Relaxed point defects in Mg2GeS4 (Pnma)

Each is one defect in a periodic cell, named by the atoms that it adds and removes. Nearby atoms may have rearranged, and its site needn't be the most stable one. Unless it was free, the lattice is the bulk crystal's, which may come from another functional.

P in place of one S atom (Ge16Mg32PS63, atomic moments summing to 0.5 μB), relaxed in r2SCAN:
112
Lattice="0 -7.4636 -12.0466 0 7.4636 -12.0466 12.8275 -7.4636 0" pbc="T T T"
Ge 1.138 -1.879 -21.615
Mg 6.404 -3.715 -21.096
Ge 11.678 -5.599 -20.562
S 7.624 -1.879 -19.737
S 10.684 -7.335 -19.575
S 7.299 -5.599 -19.57
S 4.273 -3.862 -19.602
S 10.684 -3.861 -19.575
S 4.301 0.13 -19.59
S 0.871 1.866 -19.597
S 1.188 -1.863 -19.421
Ge 5.278 -5.6 -18.617
Mg 12.823 -7.469 -18.069
Mg 9.368 -5.597 -18.057
Mg 0.011 -3.728 -18.078
Mg 3.461 -1.867 -18.106
Ge 7.572 -1.863 -17.542
S 11.641 -5.598 -16.735
S 8.567 -7.591 -16.566
S 2.148 -3.599 -16.583
S 8.567 -3.603 -16.566
S 5.543 -1.86 -16.608
S 2.148 -0.131 -16.579
S 11.947 -9.332 -16.536
S 5.233 -5.598 -16.43
Ge 1.147 -1.866 -15.59
Mg 6.418 -7.457 -15.078
Mg 2.967 -5.597 -15.098
Mg 6.418 -3.738 -15.078
Mg 6.419 -0.005 -15.056
Mg 2.965 1.866 -15.089
Mg 9.872 -9.325 -15.032
Mg 9.872 -1.871 -15.031
Ge 11.692 -5.598 -14.544
S 7.603 -9.32 -13.718
S 7.603 -1.875 -13.717
S 4.275 -7.342 -13.616
S 10.693 -7.333 -13.554
S 0.888 -5.597 -13.583
S 7.302 -5.598 -13.569
S 4.276 -3.854 -13.616
S 10.693 -3.864 -13.554
S 4.277 0.125 -13.557
S 0.89 1.866 -13.596
S 4.277 3.606 -13.557
S 10.685 -11.326 -13.547
S 10.685 0.131 -13.548
S 7.3 1.866 -13.527
S 1.184 -1.864 -13.398
S 1.184 5.596 -13.398
Ge 5.265 -5.599 -12.601
Ge 5.275 1.865 -12.578
Mg 3.456 -9.305 -12.09
Mg 9.368 -5.598 -12.054
Mg 0 -3.727 -12.051
Mg 3.457 -1.89 -12.09
Mg 0.007 0.005 -12.057
Mg 0.006 3.727 -12.056
Mg 0 7.459 -12.051
Mg 9.37 1.866 -12.024
Ge 7.56 -9.299 -11.528
Ge 7.56 -1.896 -11.527
S 11.638 -13.062 -10.707
S 11.646 -5.598 -10.711
S 5.537 -9.24 -10.568
S 5.537 -1.955 -10.567
S 2.152 -0.127 -10.564
S 2.152 3.861 -10.563
S 8.539 -11.051 -10.543
S 11.941 -9.318 -10.52
S 2.129 -7.604 -10.547
S 8.586 -7.579 -10.539
S 2.129 -3.59 -10.547
S 8.585 -3.617 -10.538
S 11.94 -1.877 -10.519
S 8.54 -0.144 -10.543
P 5.114 -5.6 -10.364
S 5.235 1.866 -10.386
Ge 1.138 -1.851 -9.569
Mg 2.893 -5.597 -9.059
Mg 6.404 -0.017 -9.051
Mg 2.96 1.866 -9.076
Mg 9.88 -9.33 -9.017
Mg 6.521 -7.439 -8.96
Mg 6.52 -3.756 -8.959
Mg 9.88 -1.867 -9.017
Ge 11.691 -5.598 -8.519
S 7.624 -1.851 -7.69
S 4.273 0.128 -7.556
S 0.889 1.866 -7.569
S 10.694 -7.333 -7.524
S 4.301 -3.863 -7.543
S 10.694 -3.863 -7.524
S 7.338 -5.598 -7.418
S 1.188 -1.868 -7.375
Ge 5.275 -5.599 -6.534
Mg 3.46 -1.864 -6.059
Mg 12.823 -11.189 -6.022
Mg 9.418 -5.598 -5.962
Mg 0.011 -0.003 -6.032
Ge 7.572 -1.867 -5.496
S 11.669 -5.597 -4.678
S 5.542 -1.87 -4.562
S 11.947 -9.326 -4.489
S 8.571 -7.597 -4.498
S 2.148 -3.6 -4.533
S 8.57 -3.598 -4.499
S 2.147 -0.131 -4.537
S 5.231 -5.598 -4.343
Ge 1.147 -1.864 -3.544
Mg 6.419 -3.727 -3.01
Ge 11.692 -5.597 -2.483

Zn in place of one Ge atom (Ge7Mg16S32Zn, charge -2), relaxed in r2SCAN:
56
Lattice="0 7.4636 -6.0233 0 7.4636 6.0233 12.8275 0 0" pbc="T T T"
S 11.93 5.596 -4.496
S 2.118 7.348 -4.539
S 8.564 7.321 -4.504
S 5.254 9.328 -4.345
Ge 1.143 5.616 -3.551
Mg 9.84 5.598 -3
Mg 6.38 7.482 -2.893
Mg 3.083 9.322 -2.918
Mg 6.381 11.174 -2.895
Ge 11.694 9.33 -2.478
S 7.601 5.553 -1.669
S 4.238 7.5 -1.582
S 7.383 9.328 -1.566
S 4.239 11.153 -1.584
S 4.26 3.607 -1.463
S 10.682 3.596 -1.498
S 10.715 7.577 -1.503
S 0.891 9.33 -1.532
S 10.713 11.081 -1.502
S 7.305 1.864 -1.436
S 1.15 5.587 -1.353
S 1.15 13.07 -1.352
Ge 5.267 1.864 -0.499
Zn 5.274 9.329 -0.521
Mg 3.488 5.681 -0.088
Mg 9.279 9.329 -0.059
Mg 3.49 12.973 -0.092
Mg 0.011 3.727 -0.007
Mg 0.011 7.464 0.002
Mg 0.012 11.195 0.002
Mg 9.345 1.865 0.058
Ge 7.54 5.596 0.528
Ge 7.54 13.064 0.528
S 11.641 1.867 1.344
S 11.617 9.331 1.334
S 2.121 3.852 1.481
S 8.561 3.873 1.518
S 5.532 5.577 1.487
S 11.929 5.599 1.527
S 2.131 7.332 1.504
S 8.567 7.33 1.5
S 2.136 11.33 1.503
S 8.565 11.328 1.499
S 5.532 13.082 1.486
S 5.237 9.328 1.737
Ge 1.142 5.58 2.472
Mg 9.839 5.595 3.023
Mg 6.357 7.517 2.975
Mg 3.082 9.329 2.965
Mg 6.356 11.14 2.974
Ge 11.69 9.33 3.53
S 7.602 5.641 4.355
S 10.686 7.598 4.523
S 0.896 9.33 4.46
S 4.258 7.585 4.559
Mg 0.011 7.469 6.016

Zn in place of one Ge atom (Ge7Mg16S32Zn), loosely relaxed in r2SCAN:
56
Lattice="0 7.4636 -6.0233 0 7.4636 6.0233 12.8275 0 0" pbc="T T T"
Mg 12.768 7.44 -6.005
S 2.127 7.322 -4.626
S 11.956 5.573 -4.475
S 8.47 7.411 -4.429
S 5.247 9.329 -4.373
Ge 1.174 5.601 -3.567
Mg 2.93 9.331 -3.137
Mg 9.884 5.672 -2.95
Mg 6.222 7.364 -2.943
Ge 11.668 9.331 -2.467
S 4.089 7.453 -1.707
S 4.094 11.204 -1.706
S 4.332 3.558 -1.64
S 7.612 5.619 -1.637
S 0.878 9.331 -1.559
S 0.822 1.867 -1.454
S 10.644 3.605 -1.467
S 10.673 7.607 -1.461
S 10.671 11.052 -1.459
S 1.137 5.573 -1.374
S 1.137 13.086 -1.374
S 7.136 9.324 -0.694
Ge 5.327 1.865 -0.564
Zn 4.551 9.328 -0.608
Mg 3.445 13.043 -0.151
Mg 3.444 5.617 -0.149
Mg 12.769 3.757 0.019
Mg 0.026 7.464 -0.014
Mg 0.027 11.197 -0.012
Mg 9.35 1.866 0.078
Mg 9.47 9.33 0.16
Ge 7.576 5.565 0.561
Ge 7.573 13.096 0.561
S 6.007 9.328 1.122
S 11.616 1.867 1.367
S 2.13 3.878 1.397
S 5.522 5.659 1.427
S 11.698 9.331 1.384
S 5.52 13.003 1.429
S 11.956 5.623 1.548
S 2.171 7.37 1.492
S 2.175 11.292 1.491
S 8.469 3.785 1.594
S 8.713 7.208 1.564
S 8.709 11.452 1.563
Ge 1.173 5.596 2.456
Mg 6.544 7.451 2.96
Mg 6.543 11.209 2.96
Mg 6.221 3.833 3.073
Mg 9.884 5.523 3.074
Mg 2.792 9.332 3.118
Ge 11.642 9.331 3.58
S 7.61 5.577 4.386
S 4.331 7.638 4.381
S 7.347 9.329 4.506
S 10.646 7.591 4.554

Zn in place of one Ge atom (Ge7Mg16S32Zn, charge +2), loosely relaxed in r2SCAN:
56
Lattice="0 7.4636 -6.0233 0 7.4636 6.0233 12.8275 0 0" pbc="T T T"
Mg 12.752 7.438 -5.993
S 2.145 7.281 -4.62
S 11.962 5.557 -4.481
S 8.419 7.357 -4.489
S 5.21 9.329 -4.395
Ge 1.176 5.565 -3.564
Mg 6.142 7.293 -3.176
Mg 2.867 9.326 -3.21
Mg 9.947 5.675 -2.933
Mg 6.625 3.83 -2.85
Ge 11.674 9.334 -2.456
S 4.134 7.407 -1.759
S 7.647 5.808 -1.652
S 4.141 11.238 -1.749
S 7.645 12.863 -1.655
S 4.342 3.578 -1.636
S 0.901 9.331 -1.571
S 7.347 1.868 -1.477
S 10.633 3.609 -1.459
S 0.825 1.866 -1.411
S 1.131 5.562 -1.373
S 10.672 7.624 -1.434
S 10.67 11.044 -1.436
S 1.133 13.092 -1.372
Zn 4.402 9.318 -0.695
Ge 5.295 1.867 -0.58
S 7.087 9.328 -0.493
Mg 3.405 5.609 -0.164
Mg 3.41 13.042 -0.161
Mg 12.755 3.755 0.033
Mg 0.041 7.462 -0.017
Mg 0.045 11.192 -0.018
Mg 9.37 1.87 0.072
Mg 9.587 9.34 0.243
Ge 7.603 5.675 0.543
Ge 7.609 12.994 0.54
S 5.884 9.333 1.085
S 11.595 1.866 1.383
S 2.149 3.906 1.406
S 5.528 5.89 1.37
S 11.777 9.33 1.418
S 5.536 12.775 1.369
S 8.412 3.846 1.532
S 11.96 5.63 1.543
S 2.191 7.38 1.487
S 2.195 11.271 1.486
S 8.705 7.282 1.626
S 8.712 11.388 1.623
Ge 1.174 5.621 2.458
Mg 6.14 3.907 2.84
Mg 9.944 5.53 3.09
Mg 2.75 9.328 3.124
Mg 6.618 7.373 3.173
Ge 11.654 9.332 3.61
S 4.34 7.617 4.389
S 10.634 7.59 4.565

Zn in place of one Ge atom (Ge7Mg16S32Zn, charge -1, atomic moments summing to 0.7 μB), loosely relaxed in r2SCAN:
56
Lattice="0 7.4636 -6.0233 0 7.4636 6.0233 12.8275 0 0" pbc="T T T"
S 11.932 5.6 -4.489
S 2.135 7.339 -4.533
S 8.56 7.306 -4.505
S 5.237 9.321 -4.347
Ge 1.143 5.609 -3.549
Mg 9.846 5.589 -2.988
Mg 6.391 7.467 -2.966
Mg 3.023 9.349 -2.972
Mg 6.363 11.161 -2.932
Ge 11.691 9.323 -2.477
S 7.593 5.573 -1.658
S 4.255 7.561 -1.592
S 4.216 11.121 -1.579
S 4.27 3.617 -1.461
S 10.687 3.603 -1.492
S 10.712 7.571 -1.5
S 0.886 9.334 -1.528
S 7.369 9.292 -1.533
S 10.69 11.066 -1.498
S 7.312 1.858 -1.434
S 1.184 5.604 -1.35
S 1.15 13.069 -1.348
Ge 5.273 1.865 -0.505
Zn 5.312 9.377 -0.482
Mg 3.49 5.677 -0.05
Mg 3.467 12.985 -0.072
Mg 0.002 0.006 -0.003
Mg 0.013 3.733 -0.002
Mg 0.008 7.468 0.006
Mg 9.318 9.305 -0.026
Mg 0 11.194 0.006
Mg 9.361 1.862 0.058
Ge 7.541 5.589 0.54
Ge 7.545 13.042 0.534
S 11.642 1.868 1.347
S 11.623 9.33 1.34
S 2.132 3.864 1.48
S 8.547 3.857 1.531
S 5.526 5.595 1.497
S 11.932 5.598 1.53
S 2.135 7.339 1.507
S 8.561 7.321 1.518
S 2.133 11.324 1.503
S 8.552 11.303 1.512
S 5.524 13.045 1.482
S 5.212 9.318 1.739
Ge 1.14 5.588 2.477
Mg 9.849 5.588 3.034
Mg 6.391 7.502 3.007
Mg 3.033 9.344 2.985
Mg 6.38 11.147 3.015
Ge 11.686 9.331 3.535
S 7.591 5.592 4.361
S 4.264 7.589 4.546
S 10.681 7.597 4.527
S 0.891 9.333 4.474

Zn in place of one Ge atom (Ge7Mg16S32Zn, charge +1, atomic moments summing to 0.6 μB), relaxed in r2SCAN:
56
Lattice="0 7.4636 -6.0233 0 7.4636 6.0233 12.8275 0 0" pbc="T T T"
Mg 12.762 7.439 -5.997
S 2.126 7.308 -4.634
S 11.955 5.567 -4.483
S 8.44 7.382 -4.454
S 5.212 9.33 -4.397
Ge 1.171 5.593 -3.57
Mg 2.882 9.33 -3.175
Mg 6.147 7.323 -3.105
Mg 6.605 3.831 -2.883
Mg 9.92 5.675 -2.939
Ge 11.663 9.331 -2.457
S 4.102 7.442 -1.744
S 4.107 11.214 -1.744
S 4.335 3.569 -1.645
S 7.634 5.767 -1.62
S 0.881 9.33 -1.564
S 7.634 12.892 -1.62
S 7.342 1.866 -1.494
S 10.637 3.607 -1.459
S 0.821 1.866 -1.429
S 1.134 5.567 -1.38
S 10.669 7.613 -1.441
S 10.669 11.048 -1.44
S 1.136 13.091 -1.381
S 7.199 9.323 -0.658
Ge 5.298 1.865 -0.579
Zn 4.434 9.327 -0.649
Mg 3.415 5.625 -0.163
Mg 3.417 13.033 -0.164
Mg 12.762 3.757 0.026
Mg 0.037 7.458 -0.022
Mg 0.038 11.201 -0.021
Mg 9.365 1.866 0.082
Mg 9.577 9.333 0.237
Ge 7.588 5.63 0.574
Ge 7.589 13.033 0.574
S 6.032 9.331 0.967
S 11.602 1.867 1.379
S 2.129 3.889 1.389
S 5.521 5.804 1.41
S 11.766 9.331 1.408
S 5.522 12.861 1.409
S 11.955 5.628 1.54
S 2.18 7.374 1.485
S 2.183 11.287 1.484
S 8.438 3.816 1.568
S 8.702 7.255 1.632
S 8.7 11.407 1.631
Ge 1.171 5.602 2.453
Mg 6.147 3.875 2.912
Mg 9.919 5.522 3.084
Mg 6.605 7.365 3.142
Mg 2.753 9.331 3.115
Ge 11.647 9.331 3.6
S 4.334 7.625 4.377
S 10.639 7.589 4.563

In in place of one Ge atom (Ge7InMg16S32, charge -1), loosely relaxed in r2SCAN:
56
Lattice="0 7.4636 -6.0233 0 7.4636 6.0233 12.8275 0 0" pbc="T T T"
S 2.111 7.341 -4.551
S 11.932 5.588 -4.496
S 8.571 7.301 -4.517
S 5.241 9.328 -4.335
Ge 1.138 5.608 -3.548
Mg 6.395 3.721 -2.973
Mg 9.86 5.588 -2.998
Mg 6.404 7.457 -2.989
Mg 3.007 9.324 -3.013
Mg 6.405 11.2 -2.991
Ge 11.697 9.329 -2.479
S 7.611 5.587 -1.676
S 4.22 7.46 -1.636
S 7.437 9.328 -1.624
S 4.223 11.197 -1.638
S 10.672 3.594 -1.502
S 10.721 7.576 -1.504
S 0.9 9.329 -1.538
S 10.719 11.082 -1.503
S 7.307 1.864 -1.411
S 4.259 3.612 -1.445
S 1.147 5.581 -1.353
S 1.146 13.074 -1.353
Ge 5.264 1.865 -0.492
In 5.279 9.329 -0.466
Mg 3.455 5.639 -0.065
Mg 3.456 13.018 -0.067
Mg 12.814 3.731 -0.005
Mg 0.016 7.464 -0.002
Mg 9.342 9.329 -0.04
Mg 0.017 11.194 -0.003
Mg 9.36 1.865 0.057
Ge 7.553 5.618 0.52
Ge 7.553 13.042 0.521
S 11.636 1.867 1.346
S 11.636 9.33 1.331
S 2.114 3.856 1.47
S 8.567 3.893 1.504
S 5.536 5.618 1.466
S 11.932 5.605 1.527
S 2.141 7.335 1.507
S 8.555 7.355 1.504
S 2.144 11.324 1.507
S 8.551 11.303 1.503
S 5.535 13.043 1.466
S 5.226 9.328 1.881
Ge 1.138 5.586 2.475
Mg 9.859 5.604 3.025
Mg 2.997 9.329 3.031
Mg 6.397 7.473 3.05
Ge 11.68 9.33 3.526
S 7.611 5.607 4.348
S 10.675 7.599 4.52
S 0.878 9.329 4.48
S 4.258 7.582 4.579
Mg 12.813 7.463 6.017

In in place of one Ge atom (Ge7InMg16S32, charge +1), loosely relaxed in r2SCAN:
56
Lattice="0 7.4636 -6.0233 0 7.4636 6.0233 12.8275 0 0" pbc="T T T"
S 5.548 5.732 -4.613
S 8.599 7.31 -4.562
S 11.866 5.633 -4.525
S 2.05 7.402 -4.546
S 5.202 9.505 -4.348
Ge 1.041 5.674 -3.539
Mg 6.435 7.533 -3.182
Mg 6.378 3.861 -3.041
Mg 9.877 5.597 -2.968
Mg 2.974 9.222 -2.945
Mg 6.529 10.948 -2.65
Ge 11.717 9.323 -2.48
S 4.184 7.28 -1.857
S 4.249 3.594 -1.643
S 7.634 5.581 -1.645
S 7.265 1.919 -1.529
S 10.656 3.609 -1.481
S 10.757 7.571 -1.494
S 7.506 9.064 -1.516
S 0.911 9.368 -1.512
S 10.712 11.063 -1.497
S 1.197 13.104 -1.358
S 1.051 5.599 -1.346
S 4.351 10.932 -0.999
Ge 5.242 1.931 -0.55
Mg 3.309 5.561 -0.218
In 5.697 8.082 -0.185
Mg 9.384 1.868 0.004
Mg 12.818 3.725 0.041
Mg 0.021 7.5 0.011
Mg 9.461 9.307 0.004
Mg 12.819 11.242 -0.01
Mg 3.38 13.158 -0.003
Ge 7.656 5.556 0.547
Ge 7.586 13.027 0.539
S 4.79 10.04 0.876
S 5.535 5.982 1.304
S 11.665 9.358 1.349
S 11.628 1.886 1.35
S 2.226 3.889 1.535
S 11.986 5.621 1.546
S 2.197 7.37 1.46
S 8.505 11.271 1.537
S 2.058 11.425 1.527
S 8.491 3.802 1.574
S 8.592 7.322 1.562
Ge 1.2 5.629 2.472
Mg 2.81 9.403 2.927
Mg 9.966 5.569 3.052
Mg 6.581 7.325 3.287
Ge 11.667 9.355 3.54
S 7.68 5.451 4.366
S 4.301 7.649 4.429
S 10.659 7.609 4.506
S 0.86 9.346 4.501
Mg 12.774 7.483 6.004

In in place of one Ge atom (Ge7InMg16S32, charge +3, atomic moments summing to 1.3 μB), loosely relaxed in r2SCAN:
56
Lattice="0 7.4636 -6.0233 0 7.4636 6.0233 12.8275 0 0" pbc="T T T"
S 8.56 7.27 -4.552
S 2.032 7.385 -4.566
S 11.893 5.591 -4.506
S 5.204 9.459 -4.358
Ge 1.071 5.659 -3.52
Mg 6.41 7.499 -3.166
Mg 2.913 9.219 -3.075
Mg 9.906 5.559 -2.955
Mg 6.511 3.906 -2.81
Mg 6.665 10.899 -2.836
Ge 11.706 9.328 -2.476
S 4.147 7.304 -1.876
S 4.272 3.573 -1.667
S 7.694 5.678 -1.615
S 7.649 12.856 -1.648
S 7.29 1.898 -1.48
S 10.636 3.596 -1.461
S 10.751 7.56 -1.497
S 7.495 9.07 -1.455
S 0.917 9.354 -1.536
S 10.693 11.044 -1.475
S 0.809 1.879 -1.448
S 1.18 13.1 -1.355
S 1.041 5.588 -1.337
S 4.294 11.082 -1.295
Ge 5.255 1.908 -0.55
Mg 3.316 5.532 -0.226
In 5.638 8.101 -0.195
Mg 9.387 1.846 0.014
Mg 0.041 7.522 0.046
Mg 0.002 11.215 -0.035
Mg 3.342 13.261 -0.042
Mg 12.777 3.731 0.068
Mg 9.49 9.302 0.072
S 4.692 10.303 0.508
Ge 7.585 12.961 0.543
Ge 7.691 5.624 0.574
S 5.547 6.06 1.293
S 11.608 1.869 1.364
S 11.689 9.364 1.369
S 5.525 13.048 1.441
S 8.546 3.839 1.542
S 2.242 3.908 1.523
S 2.227 7.398 1.469
S 2.08 11.371 1.534
S 12.012 5.637 1.558
S 8.628 7.346 1.621
S 8.474 11.224 1.582
Ge 1.22 5.644 2.48
Mg 9.99 5.569 3.076
Mg 2.712 9.347 3.083
Mg 6.616 7.317 3.314
Ge 11.64 9.342 3.558
S 4.311 7.637 4.431
S 10.643 7.59 4.528
Mg 12.741 7.456 6.005

In in place of one Ge atom (Ge7InMg16S32, atomic moments summing to 0.7 μB), loosely relaxed in r2SCAN:
56
Lattice="0 7.4636 -6.0233 0 7.4636 6.0233 12.8275 0 0" pbc="T T T"
S 11.936 5.588 -4.494
S 2.118 7.335 -4.545
S 8.569 7.287 -4.513
S 5.228 9.321 -4.33
Ge 1.144 5.598 -3.547
Mg 9.868 5.592 -2.985
Mg 6.403 7.445 -3.028
Mg 2.984 9.342 -3.029
Mg 6.411 3.726 -2.947
Ge 11.701 9.329 -2.479
S 7.613 5.608 -1.668
S 4.224 7.47 -1.651
S 7.424 9.326 -1.601
S 4.22 11.214 -1.643
S 10.679 3.607 -1.496
S 10.723 7.58 -1.497
S 0.902 9.337 -1.532
S 10.709 11.079 -1.503
S 7.307 1.865 -1.405
S 4.266 3.62 -1.444
S 1.163 5.598 -1.352
S 1.139 13.078 -1.348
Ge 5.263 1.87 -0.487
In 5.254 9.36 -0.455
Mg 3.447 13.022 -0.055
Mg 12.817 3.735 0.001
Mg 3.463 5.634 -0.043
Mg 0.017 7.473 0.003
Mg 9.363 9.311 -0.016
Mg 0.016 11.19 0.005
Mg 9.368 1.86 0.063
Ge 7.556 5.615 0.526
Ge 7.561 13.017 0.527
S 11.64 1.866 1.349
S 11.641 9.33 1.34
S 2.119 3.858 1.478
S 8.562 3.882 1.511
S 5.535 5.629 1.469
S 11.936 5.607 1.525
S 2.148 7.335 1.506
S 8.558 7.347 1.522
S 2.15 11.319 1.507
S 8.55 11.278 1.517
S 5.534 13.011 1.46
S 5.214 9.311 1.887
Ge 1.14 5.59 2.48
Mg 6.389 3.737 3.007
Mg 9.872 5.603 3.032
Mg 2.971 9.336 3.038
Mg 6.421 7.461 3.069
Ge 11.677 9.337 3.533
S 7.616 5.582 4.354
S 10.669 7.606 4.526
S 0.876 9.336 4.491
S 4.261 7.59 4.57
Mg 12.804 7.467 6.015

In in place of one Ge atom (Ge7InMg16S32, charge +2, atomic moments summing to 0.6 μB), loosely relaxed in r2SCAN:
56
Lattice="0 7.4636 -6.0233 0 7.4636 6.0233 12.8275 0 0" pbc="T T T"
S 8.598 7.265 -4.569
S 2.022 7.368 -4.554
S 11.885 5.59 -4.512
S 5.205 9.488 -4.353
Ge 1.051 5.632 -3.515
Mg 6.442 7.519 -3.198
Mg 2.921 9.186 -3.059
Mg 9.902 5.588 -2.96
Mg 6.452 3.919 -2.886
Mg 6.665 10.909 -2.809
Ge 11.716 9.323 -2.471
S 4.162 7.293 -1.886
S 4.259 3.572 -1.656
S 7.679 5.644 -1.626
S 0.814 1.871 -1.46
S 7.279 1.911 -1.504
S 10.642 3.604 -1.476
S 10.77 7.567 -1.483
S 7.49 9.071 -1.504
S 0.931 9.363 -1.525
S 10.713 11.059 -1.481
S 1.059 5.582 -1.33
S 1.204 13.094 -1.347
S 4.323 11.002 -1.092
Ge 5.254 1.917 -0.548
Mg 3.318 5.546 -0.229
In 5.678 8.063 -0.23
Mg 9.396 1.843 0.011
Mg 0.034 7.501 0.018
Mg 9.474 9.292 0.018
Mg 0.005 11.215 -0.015
Mg 3.368 13.225 0.017
Mg 12.79 3.73 0.064
Ge 7.574 12.981 0.542
Ge 7.682 5.595 0.559
S 4.754 10.155 0.677
S 5.545 6.02 1.289
S 11.621 1.873 1.365
S 11.676 9.348 1.36
S 5.537 13.136 1.44
S 8.55 3.826 1.54
S 2.241 3.893 1.534
S 2.22 7.385 1.469
S 2.085 11.375 1.546
S 12.009 5.629 1.564
S 8.608 7.338 1.595
S 8.457 11.217 1.551
Ge 1.219 5.629 2.485
Mg 9.982 5.568 3.072
Mg 2.724 9.351 3.061
Mg 6.598 7.324 3.298
Ge 11.645 9.347 3.549
S 7.646 5.417 4.364
S 4.305 7.637 4.441
S 10.645 7.596 4.518
Mg 12.737 7.453 6.014

Ga in place of one Ge atom (GaGe7Mg16S32, charge +1), relaxed in r2SCAN:
56
Lattice="0 7.4636 -6.0233 0 7.4636 6.0233 12.8275 0 0" pbc="T T T"
S 8.583 7.328 -4.551
S 11.92 5.614 -4.524
S 2.036 7.404 -4.509
S 5.163 9.37 -4.259
Ge 1.089 5.604 -3.54
Mg 2.698 9.436 -3.338
Mg 6.505 7.514 -3.095
Mg 9.859 5.625 -3.001
Mg 6.455 3.732 -2.937
Ge 11.566 9.388 -2.54
S 7.568 5.641 -1.666
S 0.767 9.386 -1.661
S 7.441 9.401 -1.574
S 4.275 3.629 -1.457
S 10.679 3.644 -1.545
S 10.64 7.628 -1.529
S 10.655 11.151 -1.526
S 1.192 5.645 -1.361
S 1.256 13.082 -1.361
S 7.315 1.886 -1.347
S 4.585 7.362 -1.343
S 3.668 9.263 -1.111
Ge 5.273 1.909 -0.453
Ga 5.761 9.112 -0.223
Mg 12.816 7.523 -0.068
Mg 12.821 11.239 -0.062
Mg 9.42 1.883 -0.001
Mg 12.776 3.803 -0.041
Mg 9.436 9.384 0.014
Mg 3.462 5.553 0.054
Mg 3.406 13.367 0.149
Ge 7.559 5.656 0.531
Ge 7.573 13.043 0.517
S 11.614 1.915 1.29
S 11.679 9.381 1.301
S 8.679 3.943 1.433
S 2.101 3.973 1.462
S 11.932 5.682 1.516
S 2.155 7.406 1.461
S 8.528 7.41 1.505
S 8.557 11.323 1.525
S 2.186 11.407 1.453
S 5.536 13.034 1.451
S 5.562 5.553 1.564
S 5.332 9.321 1.878
Ge 1.115 5.722 2.473
Mg 6.672 3.674 2.852
Mg 9.866 5.675 3.017
Mg 2.983 9.38 2.973
Mg 6.444 7.479 3.12
Ge 11.702 9.384 3.493
S 7.568 5.577 4.348
S 10.694 7.637 4.471
S 0.889 9.379 4.464
S 4.263 7.636 4.59
Mg 12.787 7.486 5.969

Ga in place of one Ge atom (GaGe7Mg16S32, charge +3), loosely relaxed in r2SCAN:
56
Lattice="0 7.4636 -6.0233 0 7.4636 6.0233 12.8275 0 0" pbc="T T T"
S 8.675 7.326 -4.609
S 11.937 5.585 -4.487
S 2.013 7.407 -4.496
S 5.307 9.438 -4.316
Mg 2.963 9.404 -3.573
Ge 1.097 5.611 -3.485
Mg 6.629 7.579 -3.227
Mg 6.451 3.796 -3.004
Mg 9.864 5.554 -3.034
Ge 11.444 9.347 -2.637
S 7.561 5.72 -1.709
S 7.401 9.375 -1.568
S 7.316 1.937 -1.457
S 10.679 3.63 -1.525
S 4.279 3.684 -1.506
S 10.775 7.607 -1.516
S 10.794 11.091 -1.517
S 4.168 7.691 -1.393
S 0.982 9.179 -1.364
S 1.189 5.645 -1.308
S 1.311 12.942 -1.296
S 3.019 9.469 -1.097
Ge 5.299 1.974 -0.529
Ga 5.835 8.811 -0.177
Mg 9.388 1.889 -0.054
Mg 12.792 3.789 -0.053
Mg 9.457 9.392 0.022
Mg 3.42 5.538 0.057
Mg 0.061 11.179 0.122
Mg 12.818 7.417 0.17
Mg 3.43 13.396 0.166
Ge 7.585 5.672 0.486
Ge 7.597 13.068 0.472
S 11.668 1.863 1.271
S 11.665 9.336 1.348
S 8.693 3.967 1.413
S 5.573 13.131 1.444
S 2.088 3.912 1.457
S 5.559 5.651 1.47
S 8.495 7.458 1.46
S 8.553 11.329 1.472
S 2.219 11.422 1.546
S 11.938 5.577 1.6
S 2.168 7.332 1.582
S 5.205 9.452 1.749
Ge 1.135 5.624 2.552
Mg 6.689 3.765 2.845
Mg 9.844 5.734 3.006
Mg 2.924 9.372 3.042
Mg 6.386 7.547 3.06
Ge 11.691 9.352 3.537
S 7.576 5.619 4.302
S 10.689 7.606 4.504
S 0.872 9.333 4.513
S 4.262 7.684 4.582
Mg 12.808 7.379 5.936

Ga in place of one Ge atom (GaGe7Mg16S32, charge +2, atomic moments summing to 0.6 μB), loosely relaxed in r2SCAN:
56
Lattice="0 7.4636 -6.0233 0 7.4636 6.0233 12.8275 0 0" pbc="T T T"
Mg 12.746 7.467 -6.019
S 8.572 7.282 -4.581
S 11.893 5.603 -4.511
S 2.035 7.378 -4.541
S 5.22 9.46 -4.342
Ge 1.059 5.64 -3.512
Mg 6.434 7.455 -3.167
Mg 2.924 9.225 -3.058
Mg 9.906 5.587 -2.98
Mg 6.469 3.894 -2.884
Mg 6.699 10.833 -2.788
Ge 11.702 9.331 -2.468
S 4.173 7.328 -1.867
S 7.707 5.63 -1.657
S 4.275 3.583 -1.631
S 0.826 1.877 -1.453
S 7.291 1.907 -1.505
S 10.657 3.609 -1.477
S 10.748 7.577 -1.487
S 0.917 9.371 -1.525
S 10.68 11.054 -1.476
S 7.38 8.991 -1.375
S 1.072 5.598 -1.325
S 1.204 13.1 -1.338
S 4.256 10.97 -1.122
Ge 5.268 1.913 -0.538
Ga 5.559 8.108 -0.358
Mg 3.33 5.575 -0.208
Mg 9.396 1.865 0.008
Mg 0.019 7.505 0.024
Mg 9.46 9.288 0.048
Mg 0.002 11.221 -0.005
Mg 3.369 13.218 0.025
Mg 12.803 3.74 0.062
Ge 7.688 5.69 0.527
Ge 7.558 12.984 0.535
S 4.704 10.008 0.577
S 5.565 6.295 1.162
S 11.614 1.892 1.367
S 11.683 9.357 1.365
S 5.523 13.071 1.446
S 2.266 3.917 1.541
S 8.486 3.869 1.513
S 2.206 7.405 1.477
S 8.48 11.239 1.544
S 12.015 5.626 1.572
S 8.696 7.334 1.62
S 2.093 11.381 1.555
Ge 1.223 5.644 2.494
Mg 9.972 5.565 3.071
Mg 2.744 9.363 3.074
Mg 6.617 7.354 3.264
Ge 11.655 9.346 3.556
S 7.599 5.401 4.351
S 4.315 7.639 4.448
S 10.654 7.598 4.53
